Relaxed crystal structures

ZrNi4Cu (F-43m), relaxed in r2SCAN:
{"group": "F-43m", "cell": {"a": 6.667}, "sites": [["Zr", "4a", 0, 0, 0], ["Ni", "16e", 0.6239, 0.6239, 0.6239], ["Cu", "4c", 0.25, 0.25, 0.25]]}

HfNi4Cu (F-43m), relaxed in r2SCAN:
{"group": "F-43m", "cell": {"a": 6.64}, "sites": [["Hf", "4a", 0, 0, 0], ["Ni", "16e", 0.624, 0.624, 0.624], ["Cu", "4c", 0.25, 0.25, 0.25]]}

HfNi4Pt (F-43m), relaxed in r2SCAN:
{"group": "F-43m", "cell": {"a": 6.706}, "sites": [["Hf", "4a", 0, 0, 0], ["Ni", "16e", 0.624, 0.624, 0.624], ["Pt", "4c", 0.25, 0.25, 0.25]]}

HfNi4Zn (F-43m), relaxed in r2SCAN:
{"group": "F-43m", "cell": {"a": 6.685}, "sites": [["Hf", "4a", 0, 0, 0], ["Ni", "16e", 0.6242, 0.6242, 0.6242], ["Zn", "4c", 0.25, 0.25, 0.25]]}

TaNi5 (F-43m), relaxed in r2SCAN:
{"group": "F-43m", "cell": {"a": 6.519}, "sites": [["Ta", "4a", 0, 0, 0], ["Ni", "16e", 0.6243, 0.6243, 0.6243], ["Ni", "4c", 0.25, 0.25, 0.25]]}

HfNi4Cu (R3m), relaxed in r2SCAN:
{"group": "R3m", "cell": {"a": 4.703, "c": 11.463}, "sites": [["Hf", "3a", 0, 0, 0], ["Ni", "3a", 0, 0, 0.2477], ["Cu", "3a", 0, 0, 0.6219], ["Ni", "9b", 0.1656, 0.8344, 0.4564]]}

HfNi4Cu (P63mc), relaxed in r2SCAN:
{"group": "P6_3mc", "cell": {"a": 4.704, "c": 7.663}, "sites": [["Hf", "2b", "1/3", "2/3", 0.063], ["Cu", "2b", "1/3", "2/3", 0.4377], ["Ni", "2a", 0, 0, -0.0101], ["Ni", "6c", 0.8316, 0.1684, 0.2441]]}
